Relaxed surfaces of TlCPm3 (Pm-3m)

Miller indices refer to the conventional cell with roughly a = 4.9 Å. A slab's termination, or an adsorbate's site, needn't be the most stable one. Unless it was free, the lattice is the bulk crystal's, which may come from another functional.

A (100) slab (3 C, 9 Pm and 3 Tl atoms), relaxed in r2SCAN+rVV10 with the first 5 atoms held:
15
Lattice="5.0563 0 0 0 5.0563 0 0 0 28.1208" pbc="T T F"
Tl 0 0 12.796
Pm 2.528 2.528 12.796
Pm 2.528 0 15.325
Pm 0 2.528 15.325
C 2.528 2.528 15.325
Pm 2.528 2.528 7.809
Tl 0 0 8.165
C 2.528 2.528 10.144
Pm 2.528 0 10.296
Pm 0 2.528 10.296
Tl 0 0 17.905
Pm 2.528 2.528 17.895
C 2.528 2.528 20.29
Pm 2.528 0 20.448
Pm 0 2.528 20.448

A (110) slab (4 C, 12 Pm and 4 Tl atoms), relaxed in r2SCAN+rVV10:
20
Lattice="5.0563 0 0 0 7.1507 0 0 0 29.7815" pbc="T T F"
Pm 2.528 2.137 8.232
C 2.528 0.23 9.518
Pm 0 7.039 9.543
Tl 0 3.301 9.824
Pm 2.528 5.086 11.016
Pm 2.528 1.537 11.613
C 2.528 3.671 13.08
Tl 0 7.119 13.112
Pm 0 3.588 13.167
Pm 2.528 5.609 14.634
Pm 2.528 2.034 15.147
Pm 0 0.013 16.614
C 2.528 0.096 16.701
Tl 0 3.544 16.67
Pm 2.528 5.112 18.168
Pm 2.528 1.511 18.765
Tl 0 6.877 19.957
Pm 0 3.464 20.239
C 2.528 3.806 20.263
Pm 2.528 5.712 21.55

A (111) slab (10 C, 30 Pm and 10 Tl atoms), relaxed in r2SCAN+rVV10:
50
Lattice="7.1507 0 0 0 12.3854 0 0 0 30.0764" pbc="T T F"
Pm 0 9.808 8.722
Pm 3.575 3.64 9.015
Tl 3.575 9.953 9.087
Tl 0 3.896 9.355
Pm 1.819 6.884 9.375
Pm 5.331 6.884 9.375
Pm 1.737 0.495 9.54
Pm 5.414 0.495 9.54
C 0 7.987 10.391
C 0 11.287 10.443
C 3.575 1.895 10.55
Pm 1.725 9.564 11.821
Pm 5.425 9.564 11.821
Pm 1.782 3.164 12.076
Pm 5.369 3.164 12.076
Tl 3.575 6.184 12.13
Pm 0 6.326 12.314
Tl 0 0.195 12.433
Pm 3.575 0.197 12.466
C 3.575 10.297 13.47
C 0 4.128 13.556
Pm 0 2.064 15.038
Tl 3.575 2.064 15.038
Pm 1.788 5.215 15.032
Pm 5.363 5.215 15.032
Tl 0 8.257 15.038
Pm 3.575 8.257 15.038
Pm 1.788 11.299 15.044
Pm 5.363 11.299 15.044
C 0 0.001 16.521
C 3.575 6.217 16.607
Tl 0 3.934 17.644
Pm 3.575 3.932 17.611
Pm 0 10.188 17.763
Tl 3.575 10.33 17.947
Pm 1.782 0.964 18
Pm 5.369 0.964 18
Pm 1.725 6.95 18.256
Pm 5.425 6.95 18.256
C 3.575 2.234 19.526
C 0 5.227 19.633
C 0 8.527 19.685
Pm 1.737 3.634 20.537
Pm 5.414 3.634 20.537
Tl 0 0.233 20.721
Pm 1.819 9.63 20.702
Pm 5.331 9.63 20.702
Tl 3.575 6.561 20.989
Pm 3.575 0.489 21.062
Pm 0 6.705 21.355

A (210) slab (12 C, 36 Pm and 12 Tl atoms), relaxed in r2SCAN+rVV10:
60
Lattice="10.1127 0 0 0 11.3063 0 0 0 29.0476" pbc="T T F"
Pm 2.494 1.292 8.167
Tl 10.089 6.824 8.307
Pm 9.955 10.182 8.682
Pm 5.212 10.513 8.803
Pm 2.396 4.592 8.95
C 2.554 10.478 8.932
Pm 7.741 4.289 9.007
C 7.571 10.13 9.093
Pm 2.595 8.032 9.804
Pm 7.457 7.956 9.996
Tl 4.951 2.312 10.148
Tl 0.125 2.293 10.185
Pm 7.704 0.25 10.976
C 7.562 5.493 10.984
C 2.538 5.671 10.984
Pm 5.053 5.567 11.196
Pm 10.104 5.679 11.245
Pm 2.457 11.152 11.282
Tl 5.063 9.043 12.216
Tl 10.095 9.04 12.22
Pm 2.519 3.407 12.34
Pm 7.604 3.423 12.437
Pm 5.068 1.103 13.349
Pm 2.516 6.936 13.294
Pm 7.596 6.786 13.36
Pm 0.009 1.108 13.467
C 7.581 1.138 13.482
C 2.527 1.181 13.47
Pm 7.607 10.105 14.309
Tl 5.058 4.524 14.489
Tl 0.001 4.521 14.558
Pm 2.551 10.246 14.738
C 2.524 7.907 15.565
Pm 5.065 7.937 15.58
C 7.583 7.864 15.577
Pm 2.54 2.259 15.687
Pm 0.012 7.942 15.698
Pm 7.573 2.109 15.754
Pm 2.548 5.622 16.61
Pm 7.575 5.638 16.708
Tl 0.007 0.002 16.832
Tl 5.039 0.005 16.828
Pm 5.048 3.366 17.803
Pm 7.514 9.199 17.766
Pm 10.11 3.478 17.852
C 7.594 3.374 18.064
C 2.505 3.552 18.063
Pm 2.648 8.795 18.071
Tl 10.007 6.733 18.9
Tl 5.182 6.752 18.863
Pm 2.4 1.089 19.051
Pm 7.651 1.013 19.243
Pm 2.684 4.756 20.041
C 2.515 10.222 19.954
Pm 7.453 4.453 20.098
C 7.61 9.873 20.115
Pm 0.155 9.838 20.244
Pm 4.898 10.169 20.366
Tl 5.033 2.222 20.741
Pm 7.55 7.753 20.881
